Relaxed structures: I4/m Ti4O5(101) on P2/c LuTaO4(010)

1 cell of Ti4O5(101) on 1 of LuTaO4(010), with [11-1] along [100]; the film is strained by +4.2% and −3.1% in the plane and +0.3% along its normal. The learned potential PET-MAD placed the film on the substrate, for up to three pairs of terminations. DFT then relaxed up to 6 Å on each side of the interface, with the rest of the substrate held and the rest of the film rigid, and the same atoms of each slab alone.

The interface (8 Lu, 52 O, 8 Ta and 16 Ti atoms), relaxed in r2SCAN+rVV10:
84
Lattice="5.0207 0 0 0.5282 5.1611 0 0 0 48" pbc="T T F"
O 3.636 0.193 6.592
O 1.648 2.394 6.592
Lu 5.413 3.873 7.554
Ta 2.639 1.291 7.679
O 1.308 0.048 8.441
O 3.975 2.532 8.443
O 1.597 2.609 9.256
O 4.214 5.131 9.257
Ta 2.906 3.87 9.947
Lu 0.132 1.291 10.306
O 4.074 3.035 11.128
O 1.737 4.706 11.126
O 3.833 0.47 12.014
O 1.452 2.11 12.014
Lu 0.396 3.871 12.826
Ta 2.642 1.29 13.204
O 3.954 2.581 13.915
O 1.859 5.16 13.915
O 3.689 0.001 14.631
O 1.595 2.58 14.631
Ta 2.906 3.871 15.342
Lu 0.132 1.29 15.721
O 4.097 3.051 16.532
O 1.716 4.691 16.532
O 3.833 0.47 17.388
O 1.452 2.11 17.388
Lu 0.396 3.871 18.199
Ta 2.642 1.29 18.577
O 3.954 2.581 19.288
O 1.859 5.16 19.288
O 3.689 0.001 20.005
O 1.595 2.58 20.005
Ta 2.906 3.871 20.716
Lu 0.132 1.29 21.094
O 4.097 3.051 21.905
O 1.716 4.691 21.905
O 3.813 0.474 22.776
O 1.409 2.076 22.865
Lu 5.399 3.904 23.554
Ta 2.629 1.246 24.018
O 3.897 2.652 24.535
O 1.911 5.008 24.728
O 3.764 0.018 25.424
O 1.707 2.349 25.619
Ta 3.019 3.759 26.054
Lu 0.227 1.093 26.722
O 4.333 3.006 27.125
O 1.901 4.492 27.461
O 3.933 0.444 28.315
O 1.23 1.78 28.766
Ti 5.344 3.711 28.77
Ti 2.761 5.1 29.302
O 3.634 3.299 29.694
Ti 4.544 1.493 29.951
O 1.015 4.736 30.392
Ti 1.913 2.786 30.518
O 2.835 0.901 31.009
O 0.416 2.003 31.763
Ti 1.298 0.099 32.217
O 2.741 3.334 32.386
Ti 3.715 1.403 32.778
O 5.131 4.791 33.126
Ti 1.03 3.043 33.486
O 1.97 1.127 33.869
Ti 3.399 4.361 34.047
O 4.361 2.405 34.477
O 1.908 3.558 35.273
Ti 2.869 1.604 35.704
O 4.301 4.835 35.882
Ti 5.25 2.871 36.282
O 1.135 1.146 36.633
Ti 2.568 4.567 36.964
O 3.494 2.607 37.361
Ti 4.411 0.699 37.536
O 0.848 3.948 37.983
O 3.404 5.08 38.751
Ti 4.314 3.178 39.187
O 0.148 1.249 39.38
Ti 1.682 4.48 39.836
O 2.644 2.673 40.138
Ti 3.517 0.566 40.551
Ti 0.919 2.236 40.9
O 5.003 4.072 40.961
O 1.853 0.437 41.376

The slab of P2/c LuTaO4(010) alone (8 Lu, 32 O and 8 Ta atoms), relaxed in r2SCAN+rVV10:
48
Lattice="5.0207 0 0 0.5282 5.1611 0 0 0 34.56" pbc="T T F"
O 3.636 0.193 6.912
O 1.648 2.394 6.912
Lu 5.413 3.873 7.873
Ta 2.639 1.291 7.998
O 1.308 0.048 8.761
O 3.975 2.532 8.762
O 1.597 2.609 9.575
O 4.214 5.131 9.576
Ta 2.906 3.87 10.267
Lu 0.132 1.291 10.626
O 4.074 3.035 11.448
O 1.737 4.706 11.446
O 3.833 0.47 12.334
O 1.452 2.11 12.334
Lu 0.396 3.871 13.145
Ta 2.642 1.29 13.524
O 3.954 2.581 14.235
O 1.859 5.16 14.235
O 3.689 0.001 14.951
O 1.595 2.58 14.951
Ta 2.906 3.871 15.662
Lu 0.132 1.29 16.041
O 4.097 3.051 16.852
O 1.716 4.691 16.852
O 3.833 0.47 17.707
O 1.452 2.11 17.707
Lu 0.396 3.871 18.518
Ta 2.642 1.29 18.897
O 3.954 2.581 19.608
O 1.859 5.16 19.608
O 3.689 0.001 20.324
O 1.595 2.58 20.324
Ta 2.906 3.871 21.035
Lu 0.132 1.29 21.414
O 4.097 3.051 22.225
O 1.716 4.691 22.225
O 3.824 0.453 23.088
O 1.461 2.128 23.088
Lu 0.396 3.871 23.909
Ta 2.643 1.29 24.256
O 1.327 0.028 24.948
O 3.959 2.552 24.948
O 1.565 2.626 25.755
O 4.248 5.114 25.755
Ta 2.907 3.87 26.515
Lu 0.132 1.29 26.619
O 3.905 2.758 27.586
O 1.909 4.983 27.586

The strained slab of I4/m Ti4O5(101) alone (20 O and 16 Ti atoms), relaxed in r2SCAN+rVV10:
36
Lattice="5.0207 0 0 0.5282 5.1611 0 0 0 26.88" pbc="T T F"
O 3.828 0.469 6.901
O 1.16 2.015 7.371
Ti 5.243 3.805 7.427
Ti 2.163 0.394 7.762
O 3.528 3.42 8.168
Ti 4.44 1.567 8.455
O 1.064 4.723 8.903
Ti 1.962 2.78 9.143
O 2.801 0.918 9.647
O 0.361 2.027 10.285
Ti 1.249 0.121 10.786
O 2.735 3.389 10.96
Ti 3.691 1.443 11.371
O 5.09 4.813 11.688
Ti 0.992 3.058 12.034
O 1.925 1.167 12.439
Ti 3.354 4.402 12.617
O 4.316 2.446 13.047
O 1.863 3.599 13.842
Ti 2.824 1.645 14.274
O 4.256 4.876 14.452
Ti 5.205 2.912 14.852
O 1.091 1.187 15.203
Ti 2.523 4.607 15.534
O 3.449 2.648 15.931
Ti 4.366 0.74 16.106
O 0.803 3.989 16.553
O 3.359 5.12 17.321
Ti 4.269 3.219 17.757
O 5.124 1.29 17.95
Ti 1.637 4.521 18.406
O 2.599 2.714 18.708
Ti 3.472 0.607 19.121
Ti 0.875 2.277 19.47
O 4.958 4.113 19.531
O 1.808 0.478 19.946

The interface (8 Lu, 52 O, 8 Ta and 16 Ti atoms), relaxed in r2SCAN+rVV10:
84
Lattice="5.0207 0 0 0.5282 5.1611 0 0 0 50.4" pbc="T T F"
O 3.636 0.193 7.53
O 1.648 2.394 7.53
Lu 5.413 3.873 8.492
Ta 2.639 1.291 8.617
O 1.308 0.048 9.379
O 3.975 2.532 9.381
O 1.597 2.609 10.194
O 4.214 5.131 10.195
Ta 2.906 3.87 10.885
Lu 0.132 1.291 11.245
O 4.074 3.035 12.066
O 1.737 4.706 12.064
O 3.833 0.47 12.953
O 1.452 2.11 12.953
Lu 0.396 3.871 13.764
Ta 2.642 1.29 14.142
O 3.954 2.581 14.853
O 1.859 5.16 14.853
O 3.689 0.001 15.57
O 1.595 2.58 15.57
Ta 2.906 3.871 16.281
Lu 0.132 1.29 16.659
O 4.097 3.051 17.47
O 1.716 4.691 17.47
O 3.833 0.47 18.326
O 1.452 2.11 18.326
Lu 0.396 3.871 19.137
Ta 2.642 1.29 19.515
O 3.954 2.581 20.226
O 1.859 5.16 20.226
O 3.689 0.001 20.943
O 1.595 2.58 20.943
Ta 2.906 3.871 21.654
Lu 0.132 1.29 22.032
O 4.097 3.051 22.843
O 1.716 4.691 22.843
O 3.825 0.479 23.702
O 1.424 2.079 23.76
Lu 5.397 3.889 24.491
Ta 2.631 1.269 24.928
O 3.898 2.632 25.487
O 1.899 5.043 25.677
O 4.301 5.09 26.289
O 1.658 2.376 26.482
Ta 3.015 3.787 27.053
Lu 0.271 1.002 27.397
O 4.072 2.541 28.002
O 1.538 4.313 28.32
Ti 4.874 3.658 29.404
O 0.939 1.636 29.651
Ti 2.618 4.814 29.968
O 3.408 2.971 30.488
Ti 4.307 1.074 30.699
O 0.813 4.375 31.064
Ti 1.731 2.518 31.384
O 2.597 0.565 31.743
O 0.218 1.656 32.497
Ti 1.603 4.871 32.915
O 2.614 3.013 33.121
Ti 3.531 1.069 33.482
O 4.919 4.448 33.857
Ti 0.848 2.697 34.195
O 1.798 0.746 34.574
Ti 3.194 3.996 34.782
O 4.156 2.04 35.213
O 1.703 3.193 36.008
Ti 2.664 1.238 36.44
O 4.096 4.47 36.617
Ti 5.045 2.506 37.017
O 0.94 0.767 37.37
Ti 2.372 4.197 37.7
O 3.27 2.238 38.09
Ti 4.205 0.34 38.274
O 0.66 3.568 38.71
O 3.255 4.699 39.495
Ti 4.126 2.804 39.866
O 4.947 0.874 40.177
Ti 1.552 4.081 40.483
O 2.475 2.313 40.872
Ti 3.474 0.232 41.518
O 4.883 3.673 41.591
Ti 0.764 1.827 41.678
O 2.241 5.131 41.99
O 4.34 1.144 42.733

The strained slab of I4/m Ti4O5(101) alone (20 O and 16 Ti atoms), relaxed in r2SCAN+rVV10:
36
Lattice="5.0207 0 0 0.5282 5.1611 0 0 0 26.88" pbc="T T F"
O 1.18 1.863 6.813
Ti 5.221 3.639 6.883
Ti 2.025 0.158 7.233
O 3.499 3.278 7.581
Ti 4.498 1.371 7.949
O 0.964 4.633 8.43
Ti 1.875 2.746 8.571
O 2.755 0.855 9.046
O 0.345 1.922 9.78
Ti 1.222 0.023 10.241
O 2.717 3.287 10.405
Ti 3.663 1.352 10.806
O 5.058 4.727 11.152
Ti 0.965 2.975 11.488
O 1.919 1.052 11.889
Ti 3.328 4.292 12.075
O 4.29 2.335 12.506
O 1.837 3.489 13.301
Ti 2.798 1.534 13.732
O 4.23 4.766 13.91
Ti 5.179 2.802 14.31
O 1.073 1.063 14.663
Ti 2.506 4.492 14.992
O 3.404 2.533 15.383
Ti 4.339 0.636 15.567
O 0.794 3.863 16.003
O 3.389 4.994 16.788
Ti 4.259 3.1 17.159
O 5.081 1.17 17.469
Ti 1.686 4.377 17.776
O 2.608 2.609 18.165
Ti 3.607 0.528 18.811
O 5.017 3.969 18.883
Ti 0.898 2.123 18.971
O 1.847 0.265 19.283
O 4.474 1.44 20.026

The interface (8 Lu, 52 O, 8 Ta and 16 Ti atoms), relaxed in r2SCAN+rVV10:
84
Lattice="5.0207 0 0 0.5282 5.1611 0 0 0 50.4" pbc="T T F"
O 3.636 0.193 7.691
O 1.648 2.394 7.691
Lu 5.413 3.873 8.653
Ta 2.639 1.291 8.778
O 1.308 0.048 9.54
O 3.975 2.532 9.542
O 1.597 2.609 10.355
O 4.214 5.131 10.356
Ta 2.906 3.87 11.046
Lu 0.132 1.291 11.406
O 4.074 3.035 12.227
O 1.737 4.706 12.225
O 3.833 0.47 13.114
O 1.452 2.11 13.114
Lu 0.396 3.871 13.925
Ta 2.642 1.29 14.303
O 3.954 2.581 15.014
O 1.859 5.16 15.014
O 3.689 0.001 15.731
O 1.595 2.58 15.731
Ta 2.906 3.871 16.442
Lu 0.132 1.29 16.82
O 4.097 3.051 17.631
O 1.716 4.691 17.631
O 3.833 0.47 18.487
O 1.452 2.11 18.487
Lu 0.396 3.871 19.298
Ta 2.642 1.29 19.676
O 3.954 2.581 20.387
O 1.859 5.16 20.387
O 3.689 0.001 21.104
O 1.595 2.58 21.104
Ta 2.906 3.871 21.815
Lu 0.132 1.29 22.193
O 4.097 3.051 23.004
O 1.716 4.691 23.004
O 3.81 0.463 23.869
O 1.418 2.076 23.957
Lu 5.408 3.899 24.652
Ta 2.62 1.226 25.107
O 3.92 2.615 25.618
O 1.921 4.999 25.808
O 4.322 5.133 26.515
O 1.72 2.332 26.734
Ta 3.085 3.7 27.176
Lu 0.223 1.062 27.744
O 4.281 2.892 28.24
O 2.049 4.633 28.525
O 3.901 0.525 29.43
O 1.344 1.675 30.043
Ti 2.845 5.098 30.23
O 3.609 3.237 30.837
Ti 4.716 1.062 31.067
O 1.183 4.451 31.325
Ti 1.938 2.651 31.614
O 2.885 0.754 32.023
Ti 4.509 4.104 32.342
O 0.319 2.114 32.721
O 2.909 3.209 33.468
Ti 3.793 1.289 33.835
O 5.292 4.541 34.13
Ti 1.203 2.573 34.501
O 2.09 0.814 34.824
Ti 3.525 4.24 35.181
O 4.477 2.272 35.582
Ti 0.357 0.345 35.76
O 1.848 3.55 36.191
O 4.416 4.703 36.986
Ti 0.356 2.749 37.417
O 1.26 0.819 37.595
Ti 2.704 4.054 38.008
O 3.631 2.308 38.326
Ti 4.529 0.559 38.678
O 0.961 3.756 39.091
Ti 1.898 1.85 39.248
O 3.34 5.113 39.704
O 0.352 1.091 40.452
Ti 1.776 4.313 40.908
O 2.728 2.457 41.033
Ti 3.683 0.665 41.585
O 5.137 3.882 41.884
Ti 0.991 1.83 42.224
O 2.018 0.094 42.617
Ti 3.466 3.373 42.6

The strained slab of I4/m Ti4O5(101) alone (20 O and 16 Ti atoms), relaxed in r2SCAN+rVV10:
36
Lattice="5.0207 0 0 0.5282 5.1611 0 0 0 26.88" pbc="T T F"
O 3.67 0.503 6.85
O 1.286 1.676 7.609
Ti 2.755 4.954 7.918
O 3.694 3.132 8.003
Ti 4.537 1.405 8.062
O 1.047 4.494 8.717
Ti 1.992 2.701 9.106
O 3.079 0.766 9.428
Ti 4.452 4.006 9.705
O 0.274 2.117 10.112
O 2.909 3.233 10.883
Ti 3.821 1.303 11.315
O 5.29 4.556 11.51
Ti 1.198 2.604 11.877
O 2.083 0.847 12.209
Ti 3.529 4.28 12.581
O 4.481 2.312 12.982
Ti 0.361 0.386 13.16
O 1.851 3.59 13.591
O 4.419 4.744 14.386
Ti 0.359 2.789 14.817
O 1.263 0.86 14.995
Ti 2.707 4.094 15.408
O 3.634 2.349 15.726
Ti 4.532 0.6 16.078
O 0.964 3.797 16.491
Ti 1.902 1.891 16.648
O 3.343 5.154 17.104
O 0.356 1.131 17.852
Ti 1.779 4.354 18.308
O 2.732 2.498 18.433
Ti 3.686 0.706 18.985
O 5.14 3.922 19.284
Ti 0.994 1.87 19.624
O 2.021 0.134 20.017
Ti 3.469 3.413 20
